Relaxed structures: Fm-3m HfN(100) on I41/amd HfSiO4(110)

8 cells of HfN(100) on 3 of HfSiO4(110), with [010] along [1-10]; the film is strained by +2.7% and −0.9% in the plane and +0.0% along its normal. The learned potential PET-MAD placed the film on the substrate, for up to three pairs of terminations. DFT then relaxed up to 6 Å on each side of the interface, with the rest of the substrate held and the rest of the film rigid, and the same atoms of each slab alone.

The interface (72 Hf, 48 N, 96 O and 24 Si atoms), relaxed in r2SCAN+rVV10:
240
Lattice="-7.7998 5.0152 0 -0.9373 -10.0304 0 0 0 46.08" pbc="T T F"
O -2.282 -8.952 7.109
O -1.862 -6.105 7.093
O -4.569 -3.937 7.109
O -4.15 -1.09 7.093
O -6.857 1.078 7.109
O -6.438 3.926 7.093
Si -2.08 -7.524 7.89
Si -4.368 -2.509 7.89
Si -6.655 2.507 7.89
Hf -5.983 -5.017 8.151
Hf -0.47 -5.017 8.151
Hf -2.758 -0.002 8.151
O -3.43 -7.818 8.842
O -5.717 -2.802 8.842
O -8.005 2.213 8.842
O -0.745 -7.216 8.86
O -3.033 -2.201 8.86
O -5.32 2.815 8.86
O -4.552 -5.437 9.547
O -7.42 -4.588 9.536
O -1.907 -4.588 9.536
O -6.839 -0.422 9.547
O -1.327 -0.422 9.547
O -4.195 0.427 9.536
Si -3.226 -5.014 10.391
Hf -7.125 -2.506 10.358
Hf -1.613 -2.506 10.358
Si -5.513 0.001 10.391
Si -0.001 0.001 10.391
Hf -3.9 2.509 10.358
O -1.069 -8.669 11.248
O -3.089 -6.378 11.243
O -3.356 -3.654 11.248
O -5.377 -1.362 11.243
O -5.644 1.361 11.248
O -7.664 3.653 11.243
O -5.844 -6.38 11.839
O -6.117 -3.652 11.836
O -0.605 -3.652 11.836
O -8.132 -1.365 11.839
O -2.619 -1.365 11.839
O -2.892 1.363 11.836
Hf -2.081 -7.523 12.701
Si -5.981 -5.015 12.701
Si -0.469 -5.015 12.701
Hf -4.369 -2.508 12.701
Si -2.756 0 12.701
Hf -6.656 2.508 12.701
O -7.285 -5.457 13.559
O -1.773 -5.457 13.559
O -4.677 -4.574 13.559
O -4.06 -0.442 13.559
O -6.964 0.442 13.559
O -1.452 0.442 13.559
O -3.533 -7.081 14.161
O -8.429 -2.949 14.161
O -2.916 -2.949 14.161
O -5.821 -2.066 14.161
O -0.308 -2.066 14.161
O -5.204 2.066 14.161
Hf -3.225 -5.015 15.019
Si -7.125 -2.508 15.019
Si -1.612 -2.508 15.019
Hf -5.512 0 15.019
Hf 0 0 15.019
Si -3.9 2.508 15.019
O -4.976 -6.153 15.877
O -6.985 -3.877 15.877
O -1.473 -3.877 15.877
O -7.264 -1.138 15.877
O -1.752 -1.138 15.877
O -3.761 1.138 15.877
O -1.942 -8.893 16.479
O -2.22 -6.153 16.479
O -4.229 -3.877 16.479
O -4.508 -1.138 16.479
O -6.517 1.138 16.479
O -6.795 3.877 16.479
Si -2.081 -7.523 17.337
Hf -5.981 -5.015 17.337
Hf -0.469 -5.015 17.337
Si -4.369 -2.508 17.337
Hf -2.756 0 17.337
Si -6.656 2.508 17.337
O -3.385 -7.965 18.195
O -0.777 -7.081 18.195
O -5.673 -2.949 18.195
O -3.064 -2.066 18.195
O -7.96 2.066 18.195
O -5.352 2.949 18.195
O -4.529 -5.457 18.797
O -7.433 -4.574 18.797
O -1.921 -4.574 18.797
O -6.816 -0.442 18.797
O -1.304 -0.442 18.797
O -4.208 0.442 18.797
Si -3.225 -5.015 19.655
Hf -7.125 -2.508 19.655
Hf -1.612 -2.508 19.655
Si -5.512 0 19.655
Si 0 0 19.655
Hf -3.9 2.508 19.655
O -1.085 -8.646 20.479
O -3.094 -6.386 20.494
O -3.366 -3.656 20.515
O -5.376 -1.374 20.52
O -5.664 1.37 20.52
O -7.657 3.664 20.538
O -0.592 -3.636 21.093
O -2.674 -1.374 21.062
O -8.107 -1.341 21.104
O -3.003 1.347 21.129
O -5.817 -6.352 21.169
O -6.114 -3.624 21.228
Hf -2.116 -7.538 21.932
Hf -4.322 -2.582 21.943
Si -8.249 0.023 21.967
Si -2.846 -0.037 21.964
Hf -6.64 2.523 22.02
Si -5.951 -5.011 22.085
O -1.481 0.413 22.701
O -1.792 -5.404 22.776
O -7.272 -5.462 22.916
O -4.101 -0.592 22.871
O -6.984 0.509 22.88
O -4.683 -4.539 22.986
O -8.518 -2.931 23.349
O -3.484 -7.121 23.424
O -2.894 -2.951 23.363
O -0.324 -2.125 23.453
O -5.163 2.173 23.565
Hf -0.099 -0.014 24.174
Si -1.709 -2.348 24.314
Si -4.704 -7.562 24.414
Hf -2.983 -5.074 24.419
O -6.489 -1.648 24.428
Hf -5.511 0.163 24.353
Si -7.98 -2.211 24.729
O -1.796 -0.886 24.977
O -3.675 1.044 25.177
O -1.325 -6.185 25.306
O -4.543 -6.231 25.37
O -1.879 -3.525 25.422
O -8.076 -3.668 25.53
Hf -2.908 0.451 27.437
N -3.342 -4.59 27.518
Hf -2.1 -2.714 27.545
N -4.064 -1.451 27.517
Hf -6.075 -0.122 27.513
N -2.618 -7.725 27.565
Hf -4.59 -6.426 27.57
Hf -1.391 -5.853 27.559
N -6.479 -5.182 27.603
Hf -8.419 -4.001 27.602
N -7.223 -2.044 27.603
N -0.955 -0.808 27.608
N -7.985 1.056 27.634
N -4.823 1.737 27.637
Hf -6.766 2.95 27.553
Hf -5.298 -3.294 27.651
N -4.547 -6.445 29.745
N -1.396 -5.842 29.739
N -5.279 -3.304 29.733
N -2.132 -2.697 29.716
N -6.026 -0.178 29.722
N -2.877 0.45 29.657
N -6.783 2.956 29.698
Hf -2.618 -7.728 29.83
Hf -3.324 -4.577 29.824
N -8.449 -3.948 29.76
Hf -4.09 -1.393 29.825
Hf -0.933 -0.822 29.836
Hf -6.499 -5.211 29.864
Hf -7.243 -2.032 29.857
Hf -7.957 1.055 29.86
Hf -4.827 1.697 29.85
Hf -4.56 -6.451 32.02
Hf -1.381 -5.828 32.017
Hf -8.446 -3.944 32.026
Hf -5.296 -3.312 32.017
Hf -2.123 -2.69 32.006
Hf -6.032 -0.176 32.03
Hf -2.872 0.439 32.007
Hf -6.776 2.957 32.029
N -2.604 -7.699 32.083
N -6.497 -5.197 32.103
N -3.337 -4.575 32.081
N -7.248 -2.063 32.097
N -4.077 -1.44 32.084
N -0.93 -0.803 32.094
N -7.989 1.075 32.104
N -4.812 1.695 32.1
Hf -2.601 -7.705 34.29
N -4.551 -6.451 34.29
N -1.391 -5.824 34.29
Hf -6.501 -5.198 34.29
Hf -3.341 -4.571 34.29
N -8.45 -3.944 34.29
N -5.291 -3.317 34.29
N -2.132 -2.69 34.29
Hf -7.241 -2.063 34.29
Hf -4.082 -1.436 34.29
Hf -0.923 -0.809 34.29
N -6.032 -0.182 34.29
N -2.873 0.445 34.29
Hf -7.982 1.071 34.29
Hf -4.823 1.698 34.29
N -6.773 2.952 34.29
Hf -4.548 -6.453 36.536
Hf -1.389 -5.826 36.536
Hf -8.448 -3.945 36.536
Hf -5.288 -3.318 36.536
Hf -2.129 -2.691 36.536
Hf -6.029 -0.184 36.536
Hf -2.87 0.443 36.536
Hf -6.77 2.951 36.536
N -2.598 -7.705 36.56
N -6.497 -5.198 36.56
N -3.338 -4.571 36.56
N -7.238 -2.063 36.56
N -4.079 -1.436 36.56
N -0.92 -0.809 36.56
N -7.979 1.071 36.56
N -4.819 1.698 36.56
Hf -2.595 -7.705 38.689
Hf -6.495 -5.197 38.689
Hf -3.336 -4.57 38.689
Hf -7.236 -2.063 38.689
Hf -4.076 -1.436 38.689
Hf -0.917 -0.809 38.689
Hf -7.976 1.072 38.689
Hf -4.817 1.699 38.689
N -4.544 -6.451 38.884
N -1.385 -5.824 38.884
N -8.444 -3.943 38.884
N -5.285 -3.316 38.884
N -2.126 -2.689 38.884
N -6.025 -0.182 38.884
N -2.866 0.445 38.884
N -6.766 2.953 38.884

The strained slab of Fm-3m HfN(100) alone (48 Hf and 48 N atoms), relaxed in r2SCAN+rVV10:
96
Lattice="-7.7998 5.0152 0 -0.9373 -10.0304 0 0 0 25.6" pbc="T T F"
N -2.641 -7.797 7.126
N -6.54 -5.29 7.126
N -3.381 -4.663 7.126
N -7.281 -2.155 7.126
N -4.122 -1.528 7.126
N -0.963 -0.902 7.126
N -8.022 0.979 7.126
N -4.863 1.606 7.126
Hf -4.59 -6.544 7.308
Hf -1.431 -5.917 7.308
Hf -8.49 -4.036 7.308
Hf -5.331 -3.409 7.308
Hf -2.172 -2.782 7.308
Hf -6.072 -0.275 7.308
Hf -2.913 0.352 7.308
Hf -6.812 2.86 7.308
N -4.59 -6.544 9.4
N -1.431 -5.917 9.4
N -8.491 -4.036 9.4
N -5.331 -3.409 9.4
N -2.172 -2.782 9.4
N -6.072 -0.275 9.4
N -2.913 0.352 9.4
N -6.812 2.86 9.4
Hf -2.64 -7.797 9.478
Hf -6.541 -5.29 9.478
Hf -3.381 -4.663 9.478
Hf -7.281 -2.155 9.478
Hf -4.122 -1.528 9.478
Hf -0.962 -0.902 9.478
Hf -8.022 0.979 9.478
Hf -4.863 1.606 9.478
Hf -4.59 -6.543 11.635
Hf -1.431 -5.916 11.635
Hf -8.49 -4.036 11.635
Hf -5.331 -3.409 11.635
Hf -2.172 -2.782 11.635
Hf -6.072 -0.275 11.635
Hf -2.912 0.352 11.635
Hf -6.812 2.86 11.635
N -2.64 -7.797 11.73
N -6.54 -5.29 11.73
N -3.381 -4.663 11.73
N -7.281 -2.155 11.73
N -4.122 -1.528 11.73
N -0.963 -0.901 11.73
N -8.022 0.98 11.73
N -4.862 1.606 11.73
Hf -2.64 -7.797 13.92
N -4.59 -6.543 13.92
N -1.431 -5.916 13.92
Hf -6.54 -5.289 13.92
Hf -3.381 -4.662 13.92
N -8.49 -4.036 13.92
N -5.331 -3.409 13.92
N -2.172 -2.782 13.92
Hf -7.281 -2.155 13.92
Hf -4.122 -1.528 13.92
Hf -0.963 -0.901 13.92
N -6.072 -0.274 13.92
N -2.913 0.353 13.92
Hf -8.022 0.98 13.92
Hf -4.862 1.607 13.92
N -6.812 2.86 13.92
N -2.637 -7.797 16.19
Hf -4.588 -6.544 16.166
Hf -1.429 -5.918 16.166
N -6.537 -5.29 16.19
N -3.378 -4.663 16.19
Hf -8.488 -4.037 16.166
Hf -5.328 -3.41 16.166
Hf -2.169 -2.783 16.166
N -7.278 -2.155 16.19
N -4.119 -1.528 16.19
N -0.959 -0.901 16.19
Hf -6.069 -0.275 16.166
Hf -2.91 0.351 16.166
N -8.018 0.979 16.19
N -4.859 1.606 16.19
Hf -6.81 2.859 16.166
Hf -2.635 -7.797 18.319
Hf -6.535 -5.289 18.319
Hf -3.376 -4.662 18.319
Hf -7.275 -2.155 18.319
Hf -4.116 -1.528 18.319
Hf -0.957 -0.901 18.319
Hf -8.016 0.98 18.319
Hf -4.857 1.607 18.319
N -4.584 -6.543 18.514
N -1.425 -5.916 18.514
N -8.484 -4.035 18.514
N -5.325 -3.408 18.514
N -2.165 -2.781 18.514
N -6.065 -0.274 18.514
N -2.906 0.353 18.514
N -6.806 2.861 18.514
